Relaxed structures from a DFT study of Sn at the coincidence interface of Rh(111) with O-terminated α-quartz SiO2(0001)

They can include metastable forms and reference structures, such as a clean host or a free molecule. Learned potentials proposed many of the starting structures, and made any amorphous part.

A periodic cell (O48Rh91Si20Sn), relaxed in r2SCAN with the first 25 atoms held:
160
Lattice="9.4058 2.3273 0 -6.7184 6.982 0 1.2485 0.1723 25.9086" pbc="T T T"
Si 6.759 2.801 22.11
Si -1.368 5.138 22.058
Si 3.538 5.823 22.062
Si 2.086 1.313 22.208
O 3.373 4.377 22.746
O -1.417 3.805 22.944
O 6.399 4.162 22.872
O -1.533 6.417 23.088
O -4.511 6.906 23.083
O 6.554 1.607 23.213
O 1.36 2.375 23.244
O 3.611 6.901 23.314
Rh -2.983 6.443 24.559
Rh 3.714 4.147 24.734
Rh -0.254 1.803 24.829
Rh 5.121 1.808 24.815
Rh 1.062 4.144 24.845
Rh 6.403 4.155 24.824
Rh -0.327 6.392 24.82
Rh 5.032 6.444 24.834
Rh 1.053 8.769 24.837
Rh 3.719 8.832 24.817
Rh 2.431 1.874 24.937
Rh -1.655 4.065 24.865
Rh 2.333 6.461 24.858
Rh 2.518 0.872 1.046
Rh 3.834 3.202 1.033
Rh 6.529 3.215 1.039
Rh -0.208 5.521 1.03
Rh 5.15 5.529 1.049
Rh 1.164 7.867 1.047
Rh -0.182 0.856 1.106
Rh -1.551 3.204 1.1
Rh 1.169 3.211 1.111
Rh -2.911 5.526 1.054
Rh 2.49 5.523 1.114
Rh -1.535 7.84 1.118
Rh 3.854 7.862 1.056
Rh 7.879 2.404 3.242
Rh -4.218 4.748 3.239
Rh -0.182 2.412 3.265
Rh 2.508 2.411 3.255
Rh 5.199 2.408 3.273
Rh -1.539 4.73 3.273
Rh 1.156 4.747 3.268
Rh 3.849 4.737 3.26
Rh 6.539 4.731 3.264
Rh -5.554 7.064 3.259
Rh -2.86 7.063 3.285
Rh -0.186 7.058 3.254
Rh 2.504 7.06 3.288
Rh 1.173 1.642 5.465
Rh 3.857 1.637 5.463
Rh 6.545 1.641 5.459
Rh -2.865 3.96 5.457
Rh -0.172 3.971 5.451
Rh 2.513 3.967 5.457
Rh 5.197 3.964 5.456
Rh 7.893 3.962 5.455
Rh -4.207 6.296 5.462
Rh -1.514 6.291 5.463
Rh 1.178 6.299 5.465
Rh 3.854 6.297 5.47
Rh 2.515 8.624 5.465
Rh -1.511 3.201 7.638
Rh 3.875 3.208 7.638
Rh -0.153 5.528 7.639
Rh 5.213 5.526 7.638
Rh -0.161 0.87 7.662
Rh 2.512 0.867 7.66
Rh 1.171 3.204 7.662
Rh 6.569 3.197 7.659
Rh -2.852 5.514 7.654
Rh 2.517 5.513 7.705
Rh -1.506 7.847 7.664
Rh 3.86 7.829 7.658
Rh 1.191 7.856 7.657
Rh -0.168 2.411 9.836
Rh 2.549 2.413 9.825
Rh 5.221 2.431 9.791
Rh -2.865 7.063 9.806
Rh -0.148 7.067 9.809
Rh 5.219 7.07 9.822
Rh 7.915 2.402 9.898
Rh -1.481 4.701 9.851
Rh 1.219 4.735 9.906
Rh 3.854 4.747 9.863
Rh 6.557 4.719 9.854
Rh -5.534 7.038 9.854
Rh 2.538 7.058 9.938
Rh 3.923 1.607 11.923
Rh -1.522 6.27 11.897
Rh 6.547 1.686 11.987
Rh -2.792 3.968 11.957
Rh 5.21 3.976 11.958
Rh 3.931 6.362 12.036
Sn 1.238 1.653 12.109
Rh -0.141 4.042 12.051
Rh 7.889 3.985 12.06
Rh -4.151 6.296 12.102
Rh 1.128 6.396 12.075
Rh 2.522 8.621 12.073
Rh 2.542 4.05 12.266
O 5.472 6.01 13.631
O 5.095 1.436 13.735
O 3.983 3.755 13.763
O 1.139 4.111 13.834
O 7.865 3.975 14.035
O 2.63 8.693 14.044
O 0.388 6.63 14.147
O -3.704 6.231 14.283
Rh -1.653 6.539 14.345
Si 4.435 2.575 14.767
Si -3.617 4.69 14.844
Si 8.853 3.007 14.871
Si 1.154 5.384 14.862
O -2.003 4.709 15.332
O 2.62 5.876 15.303
O 0.737 1.558 15.378
O 3.31 1.81 15.63
O 5.574 3.135 15.745
O 5.001 6.516 16.145
O 8.104 2.49 16.213
O 0.407 4.91 16.227
Si 1.939 1.505 16.448
Si 3.515 6.078 16.627
Si -1.089 4.617 16.727
Si 6.627 2.545 16.82
O -4.813 7.056 17.216
O -0.572 8.038 17.208
O -1.283 3.147 17.319
O 3.5 4.696 17.452
O 1.843 2.631 17.601
O 3.023 7.266 17.598
O -1.519 5.732 17.818
O 6.608 3.485 18.127
Si 3.759 8.519 18.316
Si 2.586 3.791 18.438
Si -0.986 7.128 18.475
Si 7.303 4.862 18.583
O 9.294 2.373 19.028
O 6.168 5.909 18.988
O 1.425 4.643 19.152
O -2.173 7.824 19.313
O 0.294 6.938 19.44
O 4.771 8.028 19.471
O 3.563 3.232 19.581
O -1.09 2.306 19.822
Si 1.058 5.765 20.25
Si 5.683 6.899 20.16
Si 9.107 3.312 20.328
Si 4.363 2.077 20.355
O 5.807 2.601 20.82
O 1.176 1.302 20.879
O -2.476 5.277 20.893
O 2.366 6.286 21.029
O 4.897 6.005 21.228
O 0.079 5.168 21.364
O 8.276 2.655 21.543
O 3.572 1.631 21.686

A slab (O48Rh91Si20Sn), relaxed in r2SCAN with the first 25 atoms held:
160
Lattice="9.4058 2.3273 0 -6.7184 6.982 0 0 0 39.36" pbc="T T F"
Si 6.759 2.801 15.211
Si -1.368 5.138 15.159
Si 3.538 5.823 15.162
Si 2.086 1.313 15.308
O 3.373 4.377 15.846
O -1.417 3.805 16.044
O 6.399 4.162 15.973
O -1.533 6.417 16.189
O -4.511 6.906 16.183
O 1.36 2.375 16.344
O -0.164 8.589 16.314
O 3.611 6.901 16.414
Rh -2.983 6.443 17.659
Rh 3.714 4.147 17.835
Rh -0.254 1.803 17.93
Rh 5.121 1.808 17.916
Rh 1.062 4.144 17.946
Rh 6.403 4.155 17.924
Rh -0.327 6.392 17.92
Rh 5.032 6.444 17.935
Rh -5.687 6.505 17.917
Rh 1.053 8.769 17.938
Rh 2.431 1.874 18.037
Rh -1.655 4.065 17.965
Rh 2.333 6.461 17.959
O -1.007 1.522 6.525
O 3.76 2.567 6.522
O -4.148 4.896 6.541
O 0.38 6.108 6.501
O 3.198 3.739 7.469
O -4.702 6.045 7.521
O -0.065 7.27 7.524
O -1.517 2.644 7.56
Si 0.859 6.036 8.044
Si -0.591 1.414 8.087
Si 4.125 2.56 8.099
Si -3.802 4.829 8.121
O 2.368 6.277 8.492
O 0.896 1.686 8.587
O 5.584 2.908 8.636
O -2.351 5.136 8.696
O 3.455 1.51 9.123
O 8.156 2.642 9.066
O 0.23 5.003 9.107
O 4.898 6.104 9.117
Si 1.97 1.363 9.743
Si 6.69 2.545 9.748
Si 3.395 5.959 9.692
Si -1.22 4.814 9.792
O 3.217 4.478 10.316
O -4.935 6.85 10.319
O -0.269 8.047 10.335
O -1.295 3.297 10.352
O 3.126 7.009 10.894
O 1.786 2.4 10.976
O 6.607 3.579 10.986
O -1.407 5.822 11.043
Si -5.677 6.042 11.512
Si -2.098 2.58 11.568
Si 2.478 3.737 11.561
Si -0.884 7.244 11.599
O -3.243 3.576 12.083
O 1.358 4.684 12.221
O 2.532 9.227 12.167
O -2.123 8.009 12.301
O 3.555 3.382 12.709
O -4.617 5.714 12.673
O 0.301 7.034 12.678
O -1.087 2.246 12.791
Si -3.703 4.544 13.283
Si -0.312 0.957 13.398
Si 4.353 2.175 13.425
Si 1.047 5.783 13.368
O 5.796 2.666 13.923
O 1.147 1.295 13.987
O -2.452 5.268 13.986
O 2.384 6.27 14.119
O 4.922 5.984 14.36
O 0.097 5.159 14.496
O 8.267 2.674 14.642
O 3.553 1.639 14.726
Rh 5.075 3.374 20.045
Rh 7.77 3.384 20.048
Rh 1.03 5.691 20.043
Rh 1.055 1.027 20.119
Rh 3.757 1.04 20.054
Rh -3.014 3.374 20.058
Rh -0.312 3.373 20.117
Rh 2.404 3.378 20.122
Rh -4.315 5.701 20.07
Rh -1.671 5.695 20.06
Rh 3.727 5.69 20.123
Rh -0.295 8.01 20.127
Rh 2.403 8.039 20.06
Rh -1.638 2.573 22.279
Rh 1.047 2.577 22.292
Rh 3.738 2.573 22.259
Rh 6.426 2.576 22.284
Rh 9.104 2.571 22.261
Rh -2.988 4.916 22.252
Rh -0.308 4.899 22.289
Rh 2.387 4.909 22.284
Rh 5.078 4.901 22.267
Rh -4.328 7.229 22.268
Rh -1.629 7.231 22.293
Rh 1.042 7.223 22.274
Rh 3.732 7.228 22.298
Rh -0.297 1.8 24.478
Rh 2.396 1.798 24.477
Rh 5.075 1.799 24.478
Rh -1.649 4.129 24.472
Rh 1.044 4.131 24.479
Rh 3.735 4.122 24.466
Rh 6.418 4.129 24.47
Rh -5.671 6.454 24.475
Rh -2.986 6.453 24.47
Rh -0.298 6.454 24.483
Rh 2.392 6.458 24.477
Rh 5.078 6.453 24.475
Rh 1.044 8.784 24.475
Rh 1.044 1.033 26.674
Rh 3.733 1.025 26.675
Rh -2.983 3.351 26.667
Rh -0.297 3.351 26.685
Rh 2.384 3.361 26.673
Rh 5.074 3.353 26.674
Rh 7.767 3.354 26.676
Rh -4.329 5.68 26.681
Rh -1.636 5.68 26.68
Rh 1.046 5.687 26.677
Rh 3.735 5.681 26.688
Rh -0.296 8.012 26.692
Rh 2.396 8.015 26.673
Rh -1.644 2.581 28.863
Rh 1.052 2.58 28.864
Rh 3.731 2.57 28.852
Rh 6.422 2.574 28.86
Rh 9.109 2.579 28.858
Rh -2.975 4.908 28.852
Rh -0.305 4.91 28.859
Rh 2.388 4.909 28.856
Rh 5.081 4.902 28.856
Rh -4.32 7.239 28.854
Rh -1.642 7.234 28.877
Rh 1.043 7.241 28.855
Rh 3.738 7.236 28.86
Rh -0.296 1.803 31.009
Rh 2.377 1.805 31.012
Rh 5.073 1.871 31.049
Rh -1.639 4.123 31.015
Rh 1.051 4.129 31.011
Rh 3.728 4.134 31.009
Rh 6.422 4.138 31.013
Rh -3.041 6.423 31.049
Rh -0.238 6.428 31.05
Rh -5.679 6.456 31.01
Rh 2.397 6.462 31.009
Rh 5.074 6.451 31.01
Rh 1.053 8.796 31.014
Sn -1.637 7.234 33.114

A slab (O48Rh91Si20Sn, net moment 1.7 μB), relaxed in r2SCAN with the first 25 atoms held:
160
Lattice="9.4058 2.3273 0 -6.7184 6.982 0 0 0 39.36" pbc="T T F"
Si 6.759 2.801 15.211
Si -1.368 5.138 15.159
Si 3.538 5.823 15.162
Si 2.086 1.313 15.308
O 3.373 4.377 15.846
O -1.417 3.805 16.044
O 6.399 4.162 15.973
O -1.533 6.417 16.189
O -4.511 6.906 16.183
O 1.36 2.375 16.344
O -0.164 8.589 16.314
O 3.611 6.901 16.414
Rh -2.983 6.443 17.659
Rh 3.714 4.147 17.835
Rh -0.254 1.803 17.93
Rh 5.121 1.808 17.916
Rh 1.062 4.144 17.946
Rh 6.403 4.155 17.924
Rh -0.327 6.392 17.92
Rh 5.032 6.444 17.935
Rh -5.687 6.505 17.917
Rh 1.053 8.769 17.938
Rh 2.431 1.874 18.037
Rh -1.655 4.065 17.965
Rh 2.333 6.461 17.959
O -1.007 1.522 6.525
O 3.759 2.568 6.522
O -4.148 4.895 6.54
O 0.38 6.108 6.499
O 3.198 3.74 7.469
O -4.701 6.044 7.519
O -0.066 7.27 7.524
O -1.517 2.644 7.56
Si 0.858 6.036 8.043
Si -0.591 1.414 8.086
Si 4.126 2.561 8.099
Si -3.802 4.829 8.12
O 2.368 6.277 8.491
O 0.896 1.686 8.586
O 5.584 2.908 8.636
O -2.352 5.136 8.696
O 3.456 1.511 9.123
O 8.156 2.641 9.066
O 0.23 5.002 9.105
O 4.897 6.104 9.116
Si 1.97 1.363 9.743
Si 6.691 2.545 9.748
Si 3.394 5.96 9.691
Si -1.22 4.814 9.791
O 3.217 4.478 10.315
O -4.935 6.851 10.319
O -0.268 8.047 10.334
O -1.295 3.298 10.352
O 3.126 7.01 10.893
O 1.786 2.401 10.976
O 6.607 3.579 10.986
O -1.406 5.822 11.042
Si -5.677 6.042 11.511
Si -2.098 2.58 11.568
Si 2.478 3.737 11.56
Si -0.884 7.244 11.598
O -3.243 3.576 12.082
O 1.358 4.684 12.221
O 2.532 9.228 12.166
O -2.122 8.009 12.3
O 3.555 3.381 12.708
O -4.617 5.714 12.672
O 0.302 7.035 12.678
O -1.087 2.246 12.791
Si -3.703 4.544 13.283
Si -0.312 0.957 13.398
Si 4.353 2.175 13.425
Si 1.046 5.783 13.368
O 5.796 2.666 13.923
O 1.147 1.296 13.987
O -2.452 5.267 13.986
O 2.384 6.27 14.119
O 4.922 5.984 14.36
O 0.097 5.159 14.496
O 8.267 2.674 14.641
O 3.553 1.639 14.726
Rh 5.075 3.373 20.046
Rh 1.03 5.692 20.043
Rh 1.056 1.027 20.118
Rh 3.757 1.039 20.055
Rh -3.014 3.374 20.057
Rh -0.314 3.373 20.117
Rh 2.403 3.379 20.122
Rh 7.77 3.383 20.051
Rh -4.315 5.702 20.07
Rh -1.673 5.695 20.06
Rh 3.726 5.69 20.122
Rh -0.296 8.009 20.128
Rh 2.402 8.04 20.06
Rh -1.638 2.574 22.28
Rh 1.048 2.577 22.288
Rh 3.738 2.573 22.259
Rh 6.425 2.578 22.288
Rh 9.104 2.571 22.263
Rh -2.987 4.918 22.253
Rh -0.307 4.901 22.29
Rh 2.389 4.91 22.28
Rh 5.079 4.903 22.266
Rh -4.327 7.228 22.27
Rh -1.63 7.232 22.295
Rh 1.041 7.225 22.274
Rh 3.732 7.227 22.296
Rh -0.29 1.798 24.474
Rh 2.399 1.796 24.477
Rh 5.076 1.8 24.481
Rh -1.649 4.133 24.472
Rh 1.045 4.133 24.471
Rh 3.735 4.123 24.462
Rh 6.42 4.135 24.474
Rh -5.669 6.453 24.47
Rh -2.985 6.454 24.48
Rh -0.3 6.454 24.484
Rh 2.392 6.458 24.474
Rh 5.077 6.456 24.473
Rh 1.041 8.782 24.481
Rh 1.039 1.031 26.665
Rh 3.734 1.024 26.687
Rh -2.983 3.349 26.661
Rh -0.3 3.35 26.671
Rh 5.07 3.35 26.671
Rh 2.379 3.362 26.66
Rh 7.763 3.354 26.675
Rh -4.329 5.681 26.687
Rh -1.638 5.682 26.692
Rh 1.044 5.687 26.674
Rh 3.735 5.683 26.682
Rh -0.289 8.016 26.689
Rh 2.398 8.011 26.672
Rh -1.64 2.584 28.848
Rh 1.05 2.572 28.842
Rh 9.104 2.577 28.844
Rh 2.389 4.907 28.842
Rh 5.084 4.907 28.841
Rh 3.729 2.565 28.853
Rh 6.412 2.582 28.863
Rh -2.985 4.92 28.875
Rh -0.311 4.91 28.859
Rh -4.316 7.228 28.875
Rh -1.655 7.225 28.903
Rh 1.04 7.233 28.862
Rh 3.743 7.241 28.863
Rh -0.282 1.789 31.002
Rh 2.381 1.851 31.013
Rh 5.088 1.937 31.033
Rh -1.601 4.095 31.02
Rh 1.048 4.122 31.005
Rh 3.728 4.132 31.006
Rh 6.438 4.17 31.01
Rh -0.172 6.394 31.037
Rh 5.038 6.416 31.02
Rh -5.732 6.451 31.021
Rh 2.42 6.458 31.016
Rh 1.036 8.795 31.026
Sn -3.056 6.41 31.473
Rh -1.208 7.477 32.949
